Relaxed structures from a DFT study of an O vacancy near the interface of nitrided SiO2 on the polar faces of 4H-SiC

They can include metastable forms and reference structures, such as a clean host or a free molecule. Learned potentials proposed many of the starting structures, and made any amorphous part.

A periodic cell (C166H6N26O123Si244), relaxed in HSE06:
565
Lattice="10.6704 11.089 0 -11.524 11.089 0 -0.4669 -0.38 26.8402" pbc="T T T"
C -3.523 11.806 0.524
C 7.557 11.793 0.561
C 3.287 7.297 0.704
C 0.206 7.947 0.693
C -9.493 13.155 0.73
C 1.607 13.165 0.747
C 2.861 18.38 0.711
C -0.22 19.042 0.693
C -0.97 2.941 0.819
C -4.755 6.522 0.76
C -1.39 14.039 0.819
C -5.189 17.613 0.764
C 1.214 5.062 0.884
N -2.72 8.792 0.905
N 8.374 8.792 0.912
N -5.69 9.572 0.888
N 5.405 9.571 0.895
N -0.549 10.976 0.916
N 10.544 10.974 0.921
N -6.515 12.471 0.945
C 0.791 16.156 0.893
N -1.848 5.827 1.032
N -8.645 10.255 0.967
N 2.453 10.254 0.966
N 4.579 12.472 0.955
N -4.427 14.705 0.991
N 6.67 14.7 0.996
N -7.329 15.377 0.996
N 3.769 15.379 1.002
N -2.276 16.919 1.031
Si -6.068 7.858 1.299
Si 5.025 7.859 1.305
Si 1.992 8.554 1.349
Si -1.048 9.292 1.312
Si -3.99 10.016 1.26
Si 7.102 10.011 1.278
Si -1.791 12.231 1.316
Si 9.301 12.226 1.327
Si 1.566 19.644 1.349
Si -1.478 20.382 1.316
Si 0.765 3.335 1.442
Si 2.945 5.521 1.442
Si -3.048 7.082 1.421
Si -6.956 10.763 1.384
Si 4.139 10.763 1.39
Si -9.946 11.418 1.378
Si 1.154 11.42 1.379
Si -4.837 12.997 1.357
Si 6.255 12.995 1.374
Si -7.762 13.682 1.383
Si 3.336 13.686 1.395
Si -3.478 18.171 1.422
Si -2.321 4.14 1.454
Si -0.161 6.253 1.485
Si 0.341 14.431 1.454
Si -2.748 15.233 1.454
Si -5.681 15.873 1.454
Si 5.418 15.872 1.455
Si 2.521 16.611 1.454
Si -0.587 17.346 1.485
C -6.103 7.778 3.212
C 4.992 7.777 3.216
C 1.992 8.501 3.244
C -0.97 9.243 3.222
C -3.966 10.037 3.191
C 7.128 10.033 3.203
C -1.84 12.228 3.221
C 9.256 12.225 3.229
C -4.81 12.948 3.249
C 1.566 19.589 3.244
C -1.398 20.331 3.225
C 0.746 3.336 3.307
C -2.265 4.091 3.317
C 2.882 5.568 3.308
C -0.119 6.291 3.334
C -3.118 7.063 3.293
C -6.954 10.737 3.267
C 4.142 10.737 3.271
C -9.946 11.472 3.265
C 1.153 11.472 3.266
C 6.284 12.949 3.261
C -7.81 13.683 3.274
C 3.288 13.686 3.283
C 0.32 14.429 3.315
C -2.692 15.182 3.317
C -5.667 15.922 3.317
C 5.431 15.923 3.319
C 2.457 16.657 3.317
C -0.547 17.382 3.334
C -3.547 18.15 3.294
Si 0.299 1.607 3.897
Si 2.454 3.832 3.924
Si -0.549 4.564 3.935
Si -3.539 5.334 3.935
Si 4.583 6.066 3.918
Si 1.591 6.79 3.92
Si -1.407 7.543 3.916
Si -4.398 8.305 3.868
Si 6.697 8.302 3.874
Si -7.387 9.009 3.875
Si 3.708 9.009 3.878
Si 0.722 9.743 3.885
Si -2.258 10.492 3.852
Si 8.837 10.49 3.859
Si -5.245 11.234 3.887
Si 5.85 11.233 3.894
Si -8.237 11.962 3.904
Si 2.86 11.963 3.908
Si -0.127 12.698 3.896
Si -3.116 13.445 3.899
Si 7.981 13.445 3.904
Si -6.095 14.181 3.907
Si 5.002 14.184 3.914
Si 2.028 14.923 3.932
Si -0.977 15.656 3.937
Si -3.968 16.422 3.935
Si 4.158 17.158 3.92
Si 1.164 17.88 3.923
Si -1.836 18.632 3.918
Si 0.295 20.831 3.885
C 0.3 1.609 5.786
C 2.448 3.836 5.805
C -0.548 4.571 5.811
C -3.539 5.328 5.812
C 4.58 6.065 5.802
C 1.588 6.793 5.807
C -1.409 7.541 5.8
C -4.402 8.287 5.776
C 6.694 8.285 5.779
C -7.387 9.006 5.781
C 3.71 9.006 5.783
C 0.727 9.738 5.78
C -2.261 10.483 5.758
C 8.836 10.482 5.763
C -5.247 11.23 5.787
C 5.849 11.229 5.792
C -8.234 11.964 5.795
C 2.863 11.965 5.798
C -0.127 12.698 5.786
C -3.112 13.442 5.79
C 7.986 13.442 5.793
C -6.09 14.184 5.794
C 5.007 14.186 5.8
C 2.021 14.926 5.811
C -0.976 15.661 5.813
C -3.967 16.416 5.812
C 4.154 17.156 5.804
C 1.16 17.883 5.809
C -1.837 18.629 5.802
C 0.3 20.827 5.781
Si 0.736 3.336 6.412
Si -2.264 4.086 6.411
Si 2.877 5.565 6.419
Si -0.128 6.307 6.414
Si -3.118 7.054 6.422
Si -6.102 7.788 6.422
Si 4.994 7.786 6.423
Si 2.008 8.515 6.427
Si -0.98 9.261 6.414
Si -3.968 10.002 6.409
Si 7.129 10 6.412
Si -6.955 10.731 6.416
Si 4.141 10.731 6.418
Si -9.942 11.46 6.402
Si 1.154 11.461 6.403
Si -1.834 12.2 6.397
Si 9.263 12.2 6.399
Si -4.816 12.95 6.42
Si 6.281 12.951 6.423
Si -7.795 13.691 6.414
Si 3.302 13.692 6.418
Si 0.309 14.426 6.415
Si -2.691 15.175 6.411
Si -5.672 15.914 6.425
Si 5.426 15.916 6.428
Si 2.45 16.655 6.422
Si -0.555 17.396 6.417
Si -3.546 18.141 6.424
Si 1.581 19.605 6.428
Si -1.406 20.349 6.417
C -1.407 1.104 8.276
C 0.737 3.337 8.293
C -2.27 4.09 8.281
C -5.249 4.823 8.314
C 2.879 5.563 8.296
C -0.133 6.311 8.289
C -3.116 7.047 8.313
C -6.104 7.78 8.313
C 4.993 7.778 8.312
C -9.091 8.513 8.325
C 2.006 8.512 8.323
C -0.978 9.262 8.307
C -3.97 9.996 8.302
C 7.127 9.995 8.304
C -6.957 10.728 8.312
C 4.14 10.727 8.313
C -9.939 11.454 8.281
C 1.158 11.455 8.282
C -1.834 12.194 8.275
C -4.817 12.952 8.308
C 6.28 12.952 8.31
C -7.79 13.693 8.291
C 3.308 13.694 8.294
C 0.31 14.427 8.295
C -2.697 15.179 8.282
C -5.676 15.911 8.312
C 2.452 16.653 8.299
C -0.56 17.4 8.291
C -3.543 18.135 8.315
C -1.404 20.35 8.309
Si -1.004 2.838 8.864
Si -3.965 3.594 8.936
Si 1.165 5.097 8.888
Si -1.829 5.806 8.931
Si -4.824 6.548 8.945
Si -2.684 8.774 8.939
Si -5.676 9.496 8.947
Si 5.421 9.495 8.947
Si -11.64 10.984 8.936
Si -0.543 10.985 8.935
Si -3.537 11.719 8.934
Si 7.561 11.718 8.934
Si -6.526 12.455 8.939
Si 4.571 12.456 8.94
Si -9.488 13.167 8.886
Si 1.609 13.168 8.888
Si -1.431 13.927 8.866
Si -4.392 14.682 8.937
Si -7.379 15.416 8.948
Si 0.738 16.187 8.892
Si -2.255 16.894 8.934
Si -5.251 17.635 8.945
Si -3.111 19.862 8.941
Si -7.808 7.281 8.959
Si 3.289 7.279 8.956
Si 0.292 8.023 8.951
Si -8.666 10.236 8.955
Si 2.43 10.236 8.954
Si 3.718 15.417 8.95
Si -0.134 19.112 8.954
C -1.012 2.834 10.712
C 1.167 5.107 10.747
C -9.477 13.154 10.745
C 1.62 13.156 10.746
C -1.439 13.924 10.714
C -3.958 3.598 10.828
C -1.825 5.8 10.831
C -4.821 6.546 10.839
C -2.682 8.78 10.831
C -5.683 9.484 10.846
C 5.414 9.482 10.845
C -11.632 10.991 10.839
C -0.535 10.993 10.839
C -3.535 11.722 10.83
C 7.562 11.722 10.829
C -6.531 12.454 10.832
C 4.567 12.454 10.833
C -4.385 14.686 10.83
C 0.74 16.198 10.751
C -2.251 16.889 10.835
C -5.247 17.632 10.839
C -3.109 19.867 10.832
C -7.817 7.27 10.864
C 3.281 7.268 10.86
C 0.279 8.017 10.857
C -8.674 10.228 10.865
C 2.424 10.228 10.863
C -7.375 15.415 10.855
C 3.721 15.418 10.857
C -0.147 19.106 10.861
Si 0.733 3.333 11.138
Si 0.306 14.423 11.141
Si -1.388 1.143 11.433
Si -2.231 4.063 11.434
Si -3.106 7.048 11.432
Si -1.815 12.233 11.436
Si -4.824 12.961 11.438
Si 6.274 12.962 11.437
Si -2.658 15.152 11.438
Si -3.533 18.136 11.435
Si -5.231 4.823 11.476
Si 2.846 5.538 11.487
Si -0.12 6.275 11.483
Si 4.987 7.748 11.491
Si -6.111 7.752 11.493
Si -9.113 8.495 11.487
Si 1.986 8.493 11.481
Si -0.979 9.282 11.474
Si -3.977 10 11.452
Si 7.12 9.999 11.45
Si -6.958 10.725 11.461
Si 4.14 10.725 11.458
Si -9.934 11.483 11.502
Si 1.164 11.484 11.501
Si -7.819 13.687 11.46
Si 3.279 13.689 11.46
Si -5.658 15.909 11.479
Si 2.418 16.63 11.491
Si -0.547 17.365 11.491
Si -1.406 20.368 11.475
C 0.734 3.326 12.861
C 0.307 14.417 12.864
C -1.37 1.17 13.331
C -3.097 7.059 13.295
C -3.988 10.009 13.337
C 7.109 10.008 13.334
C 4.137 10.71 13.347
C -1.797 12.26 13.334
C -4.841 12.972 13.306
C 6.258 12.973 13.304
C -3.526 18.146 13.299
C -2.193 4.047 13.352
C -5.19 4.832 13.389
C 2.826 5.497 13.422
C -0.129 6.249 13.432
C -6.129 7.721 13.415
C 4.969 7.716 13.411
C -9.131 8.483 13.372
C 1.97 8.48 13.363
C -0.985 9.314 13.384
C -6.962 10.71 13.351
C -7.838 13.698 13.367
C 3.262 13.701 13.367
C -2.62 15.138 13.355
C -5.618 15.917 13.394
C 2.397 16.59 13.428
C -0.556 17.34 13.445
C -1.415 20.398 13.384
C -9.934 11.504 13.489
C 1.167 11.505 13.488
Si 0.358 1.839 13.885
Si -2.69 2.355 13.921
Si 2.21 3.733 13.877
Si -0.373 4.38 13.888
Si -3.43 5.332 13.917
Si -1.418 7.581 13.948
Si -7.416 8.981 13.93
Si 3.686 8.979 13.919
Si -2.297 10.556 13.946
Si 8.802 10.552 13.938
Si -5.271 11.249 13.941
Si 5.829 11.25 13.936
Si -0.068 12.928 13.887
Si -3.119 13.446 13.922
Si 1.784 14.823 13.88
Si -0.799 15.469 13.894
Si -3.858 16.42 13.923
Si -4.397 8.264 13.964
Si 6.698 8.263 13.964
Si -8.192 11.975 14.004
Si 2.91 11.978 14
Si -6.105 14.212 13.987
Si 4.996 14.217 13.983
Si -1.85 18.67 13.96
Si -6.544 5.96 14.052
Si 4.552 5.955 14.057
Si 1.566 6.726 14.07
Si -10.384 9.741 14.066
Si 0.723 9.739 14.059
Si 1.14 17.821 14.085
C 0.734 3.297 15.173
C 0.309 14.385 15.177
H -4.379 8.259 15.444
H 6.711 8.262 15.444
O -3.133 5.456 15.529
O 3.494 8.931 15.541
O -3.562 16.547 15.534
O -2.707 2.184 15.56
O -7.618 8.94 15.552
O -2.558 10.745 15.579
O 8.551 10.734 15.572
O -7.89 12.055 15.628
O 3.22 12.062 15.622
O -3.142 13.282 15.561
O 4.548 5.661 15.698
N -1.582 7.774 15.661
N -5.231 11.5 15.682
N 5.875 11.499 15.677
N -6.16 14.184 15.747
N 4.954 14.194 15.744
O 4.128 16.762 15.691
N -2.028 18.866 15.675
N 1.633 6.782 15.845
N 0.753 9.415 15.8
N 0.299 20.514 15.81
N 1.207 17.889 15.865
Si -3.614 11.85 16.19
Si 7.495 11.837 16.183
H 0.718 3.269 16.261
Si -8.975 8.445 16.288
Si 2.141 8.419 16.27
Si -6.474 12.55 16.291
Si 4.638 12.557 16.281
H 0.294 14.355 16.264
Si -2.098 6.319 16.423
Si -2.53 17.404 16.437
O -0.731 5.438 16.686
Si -0.598 8.765 16.682
Si -6.508 15.569 16.735
Si 4.599 15.585 16.728
O -1.155 16.529 16.684
Si -1.049 19.862 16.7
Si 0.618 6.247 17.166
Si 0.185 17.344 17.175
O -4.959 5.179 17.7
O -2.859 6.765 17.746
O 0.037 7.671 17.709
O -5.374 16.225 17.695
O -0.409 18.763 17.722
O 2.598 8.382 17.795
O -8.545 8.47 17.822
O -1.272 9.703 17.804
O 7.481 11.933 17.762
O -3.645 11.974 17.769
O 3.518 15.02 17.838
O -3.279 17.823 17.778
O -1.736 20.79 17.835
O -6.61 12.6 17.909
O 4.5 12.606 17.898
O -7.579 15.009 17.862
Si -4.204 6.345 18.52
O 1.162 5.648 18.595
O 0.736 16.732 18.596
Si -4.6 17.342 18.561
O -5.113 7.67 18.706
Si 3.578 13.666 18.737
O 0.347 0.64 18.827
O 6.004 7.568 18.797
O -0.167 11.775 18.835
Si -7.476 13.673 18.79
O 2.093 13.059 18.884
O -8.947 13.068 19.053
Si -1.082 10.48 19.2
Si -1.478 21.574 19.219
Si 2.464 8.841 19.32
O -5.109 10.33 19.302
O 6.092 10.262 19.314
O 2.043 10.4 19.296
Si -3.923 11.443 19.261
Si 7.209 11.444 19.266
Si -8.642 8.832 19.376
O -8.991 10.407 19.472
Si 1.305 11.825 19.518
Si -9.765 11.821 19.622
Si -5.572 8.826 19.745
O -2.552 10.762 19.713
Si 5.547 8.786 19.761
O 8.619 10.893 19.782
O -3.648 5.799 19.927
O 3.947 8.78 19.944
O -4.015 16.68 19.911
Si 0.684 6.37 20.011
O -7.158 8.702 19.982
Si 0.267 17.412 20.033
O -0.95 6.183 20.105
O 1.425 7.835 20.067
O 6.949 12.784 20.128
O 0.979 18.894 20.082
O -4.074 12.764 20.179
O 4.157 13.848 20.225
O -6.801 13.895 20.239
O -1.356 17.151 20.161
O -0.388 9.875 20.573
O -0.798 20.909 20.571
Si -2.285 5.485 20.738
O -2.187 3.855 20.828
Si -2.687 16.452 20.812
O 1.076 11.976 21.124
O -2.535 14.834 21.078
O 6.155 8.431 21.204
O -4.896 8.488 21.163
O -10.128 11.965 21.206
Si -3.203 2.683 21.315
O 1.189 5.667 21.385
O 0.818 16.729 21.402
Si -3.53 13.59 21.493
Si 4.682 13.686 21.741
Si 0.157 10.811 21.805
Si -6.357 13.641 21.773
Si -10.905 10.68 21.85
O 6.101 14.46 21.871
O 7.591 10.397 22.141
O -3.522 10.51 22.074
O -4.899 14.299 22.053
O -2.506 6.077 22.215
O -6.149 12.074 22.154
O 5.001 12.156 22.186
O -2.976 17.184 22.214
O -2.478 1.818 22.48
Si 6.596 9.199 22.534
Si -4.436 9.256 22.49
O -1.084 11.495 22.565
O -0.599 0.036 22.788
O -9.855 9.916 22.821
Si -2.669 11.674 22.813
O -7.497 14.179 22.768
O 3.557 14.208 22.76
O 1.089 10.016 22.864
Si 1.298 5.762 22.988
Si 8.513 11.405 22.991
Si 0.888 16.865 23.006
O -5.687 9.809 23.348
O 5.335 9.822 23.317
O -3.612 8.213 23.362
O 1.859 4.347 23.492
Si -3.327 6.64 23.464
O 2.338 6.904 23.451
O 7.356 8.15 23.451
Si -3.793 17.683 23.492
O 1.941 17.996 23.464
Si -6.239 11.301 23.574
Si 4.834 11.329 23.567
O 1.416 15.459 23.567
O -4.698 5.801 23.661
O -5.135 16.8 23.685
O -0.504 17.222 23.738
O -0.08 6.084 23.759
O -7.789 11.242 23.934
O 3.263 11.288 23.853
Si 3.201 3.652 24.026
Si 2.778 14.763 24.049
Si -9.087 10.341 24.189
Si 1.977 10.383 24.173
O -2.934 11.282 24.404
O 8.14 11.095 24.553
O 4.566 7.33 24.685
O -6.519 7.351 24.735
O 4.188 4.691 24.773
Si -5.79 5.904 24.834
Si 5.278 5.878 24.835
O -2.444 6.547 24.794
Si -8.12 7.515 24.82
Si 2.969 7.529 24.789
O -5.402 12.028 24.782
O 5.676 11.976 24.815
O 3.801 15.795 24.759
O -2.874 17.615 24.798
O 2.501 9.052 24.895
O -8.606 9.027 24.968
Si -0.968 6.045 25.109
O -10.028 11.234 25.141
O -8.876 13.628 25.065
O 2.248 13.645 25.095
Si -1.38 17.161 25.099
O -0.049 2.179 25.232
O 1.088 11.254 25.19
O -0.457 13.292 25.24
O -2.823 2.355 25.364
O -3.24 13.532 25.352
O -1.137 4.472 25.494
Si -3.918 12.025 25.471
Si 7.153 11.956 25.523
O -1.508 15.59 25.495
Si 1.427 1.666 25.692
Si 1.016 12.78 25.716
Si -1.367 2.911 25.843
Si -1.768 14.036 25.851
O 2.536 6.729 26.14
O -0.296 7.136 26.142
O -0.72 18.254 26.135
O -4.974 5.883 26.221
O -5.43 16.978 26.222
O 2.112 17.775 26.152
H 0.785 4.687 26.635
H 0.369 15.781 26.645
